Relaxed point defects in RbMgP (P4/nmm)

Each is one defect in a periodic cell, named by the atoms that it adds and removes. Nearby atoms may have rearranged, and its site needn't be the most stable one. Unless it was free, the lattice is the bulk crystal's, which may come from another functional.

One Rb vacancy (Mg36P36Rb35, charge -1), relaxed in r2SCAN:
107
Lattice="0 13.4923 -7.9362 13.4923 0 -7.9362 -13.4923 0 -7.9362" pbc="T T T"
Rb -0.992 12.501 -20.855
Rb 3.24 12.502 -20.854
Rb -3.363 10.13 -18.725
Rb 1.124 10.159 -18.714
P -1.126 7.862 -17.228
P 3.376 7.863 -17.229
P -1.163 12.331 -17.229
P 3.413 12.33 -17.23
P -5.631 12.367 -17.228
P 7.879 12.367 -17.228
Mg 1.125 12.405 -15.96
Mg -3.359 3.374 -15.854
Mg 1.124 3.373 -15.912
Mg -5.617 5.62 -15.852
Mg -1.125 5.608 -15.854
Mg 3.373 5.608 -15.854
Mg -7.873 7.876 -15.852
Mg -3.37 7.866 -15.852
Mg 1.125 7.866 -15.862
Mg 5.619 7.866 -15.852
Mg -10.119 10.134 -15.854
Mg -5.627 10.123 -15.852
Mg -1.129 10.12 -15.86
Mg 3.378 10.12 -15.859
Mg 7.875 10.123 -15.852
Mg -7.885 12.368 -15.854
Mg -3.373 12.364 -15.859
Mg 5.622 12.363 -15.858
Mg 10.134 12.368 -15.854
P 1.125 1.124 -14.617
P -3.354 1.124 -14.499
P -7.859 5.633 -14.475
P -3.366 5.615 -14.478
P 1.124 5.603 -14.498
P 5.613 5.614 -14.48
P -12.368 10.138 -14.498
P -7.878 10.127 -14.478
P -3.385 10.107 -14.476
P 1.124 10.12 -14.511
P 5.634 10.107 -14.474
P 10.127 10.127 -14.479
Rb -1.11 12.382 -13.052
Rb 3.359 12.382 -13.054
Rb -5.607 3.365 -13.006
Rb 7.856 3.366 -13.007
Rb -10.127 7.885 -13.007
Rb -5.622 7.87 -12.996
Rb -1.117 7.855 -13.006
Rb 3.366 7.856 -13.008
Rb 7.87 7.87 -12.996
Rb 12.375 7.886 -13.007
Rb -5.637 12.376 -13.006
Rb 7.886 12.375 -13.007
Rb -0.991 3.241 -12.918
Rb 3.24 3.24 -12.918
Rb -7.865 1.126 -10.797
Rb -3.335 1.126 -10.778
Rb 5.583 1.127 -10.777
Rb -12.368 5.628 -10.797
Rb -7.871 5.622 -10.785
Rb -3.362 5.613 -10.791
Rb 1.125 5.583 -10.778
Rb 5.612 5.612 -10.789
Rb 10.12 5.622 -10.785
Rb -7.881 10.131 -10.79
Rb -3.372 10.121 -10.786
Rb 1.124 10.113 -10.796
Rb 5.621 10.122 -10.785
P -10.107 3.386 -9.335
P -5.631 3.377 -9.292
P -1.163 3.414 -9.293
P 3.411 3.413 -9.294
P 7.879 3.377 -9.291
P 12.356 3.386 -9.334
P -5.621 7.872 -9.283
P -1.126 7.88 -9.292
P 3.376 7.88 -9.292
P 7.871 7.872 -9.283
P -1.137 12.357 -9.334
P 3.385 12.357 -9.335
Mg -10.12 1.125 -7.976
Mg -1.088 1.126 -8.024
Mg 3.337 1.125 -8.024
Mg 12.369 1.125 -7.976
Mg 1.124 3.337 -8.024
Mg 1.124 12.368 -7.976
Mg -5.626 1.125 -7.925
Mg 7.875 1.125 -7.926
Mg -7.885 3.373 -7.918
Mg -3.373 3.379 -7.922
Mg 5.621 3.378 -7.923
Mg -5.627 5.62 -7.915
Mg -1.129 5.622 -7.922
Mg 3.378 5.622 -7.922
Mg -3.37 7.876 -7.916
Mg 1.125 7.875 -7.925
Mg -1.124 10.134 -7.918
P -7.89 1.124 -6.562
P -3.372 1.125 -6.574
P 1.125 1.125 -6.589
P 5.62 1.125 -6.574
P 1.124 5.62 -6.574
P -3.385 5.634 -6.538
Rb -1.111 3.359 -5.117
Rb 3.358 3.358 -5.116
Rb -3.38 1.125 -2.861
Rb 1.124 1.124 -2.858

One Mg vacancy (Mg35P36Rb36, charge -2), relaxed in r2SCAN:
107
Lattice="0 13.4923 -7.9362 13.4923 0 -7.9362 -13.4923 0 -7.9362" pbc="T T T"
Rb 3.375 12.545 -21.132
Rb -1.137 12.357 -20.962
Rb 1.149 10.156 -18.761
Rb -3.375 10.127 -18.725
P 3.375 7.94 -17.253
P -1.125 7.877 -17.245
P -5.607 12.373 -17.24
P -1.113 12.366 -17.244
P 3.374 12.383 -17.249
P 7.859 12.367 -17.243
Mg 1.215 3.283 -15.873
Mg -1.1 5.598 -15.873
Mg 3.374 5.652 -15.923
Mg -3.372 7.87 -15.873
Mg 1.13 7.878 -15.875
Mg 5.618 7.877 -15.873
Mg -5.644 10.142 -15.873
Mg -1.119 10.122 -15.873
Mg 3.374 10.138 -15.877
Mg 7.867 10.123 -15.872
Mg -3.364 12.372 -15.872
Mg 1.13 12.373 -15.873
Mg 5.617 12.373 -15.872
Mg 10.112 12.372 -15.872
Mg -12.278 12.457 -15.872
Mg -7.958 12.456 -15.872
Mg -1.154 1.124 -15.823
P -3.442 1.124 -14.494
P -7.869 5.609 -14.502
P -3.38 5.624 -14.501
P 1.13 5.635 -14.506
P 5.617 5.632 -14.506
P -12.362 10.104 -14.505
P -7.874 10.104 -14.505
P -3.365 10.115 -14.503
P 1.124 10.13 -14.502
P 5.623 10.129 -14.501
P 10.114 10.116 -14.502
P 0.94 1.124 -14.414
Rb 3.375 3.194 -13.196
Rb -5.658 3.349 -12.986
Rb -1.137 3.383 -13.025
Rb 7.885 3.38 -13.025
Rb -10.118 7.874 -13.02
Rb -5.63 7.873 -13.02
Rb -1.115 7.866 -13.021
Rb 3.373 7.864 -13.021
Rb 7.862 7.865 -13.021
Rb 12.378 7.873 -13.02
Rb -5.607 12.357 -13.025
Rb -1.086 12.389 -12.986
Rb 3.374 12.356 -12.998
Rb 7.835 12.389 -12.985
Rb -3.377 1.124 -10.79
Rb 1.115 1.123 -10.81
Rb 5.633 1.124 -10.812
Rb -12.376 5.634 -10.785
Rb -7.859 5.635 -10.785
Rb -3.375 5.613 -10.788
Rb 1.149 5.584 -10.823
Rb 5.6 5.584 -10.823
Rb 10.124 5.613 -10.789
Rb -3.368 10.127 -10.788
Rb 1.116 10.105 -10.784
Rb 5.632 10.106 -10.785
Rb -7.892 10.156 -10.823
Rb -8.048 1.123 -10.613
P -10.118 3.559 -9.396
P 3.374 12.182 -9.393
P -5.607 3.368 -9.304
P -1.112 3.374 -9.308
P 3.375 3.358 -9.312
P 7.86 3.374 -9.308
P 12.356 3.368 -9.304
P 3.374 7.801 -9.314
P -5.617 7.878 -9.307
P -1.125 7.862 -9.307
P 7.875 7.864 -9.308
P -1.137 12.371 -9.303
Mg 3.374 10.087 -7.985
Mg -5.589 1.124 -7.887
Mg -1.104 1.124 -7.932
Mg 3.374 1.124 -7.936
Mg 7.852 1.124 -7.931
Mg -7.959 3.282 -7.937
Mg -3.364 3.368 -7.936
Mg 1.131 3.367 -7.937
Mg 5.617 3.367 -7.936
Mg 10.112 3.368 -7.936
Mg -5.644 5.597 -7.936
Mg -1.119 5.617 -7.936
Mg 3.374 5.602 -7.941
Mg 7.867 5.617 -7.937
Mg -3.372 7.87 -7.936
Mg 1.13 7.861 -7.937
Mg 5.618 7.862 -7.937
Mg -1.1 10.141 -7.936
P -3.303 1.123 -6.557
P 1.14 1.124 -6.561
P 5.607 1.123 -6.559
P -3.365 5.623 -6.565
P 1.124 5.609 -6.565
P -7.683 1.123 -6.48
Rb 3.374 3.382 -5.063
Rb -1.086 3.348 -5.049
Rb -3.368 1.124 -2.852
Rb 1.303 1.123 -2.677
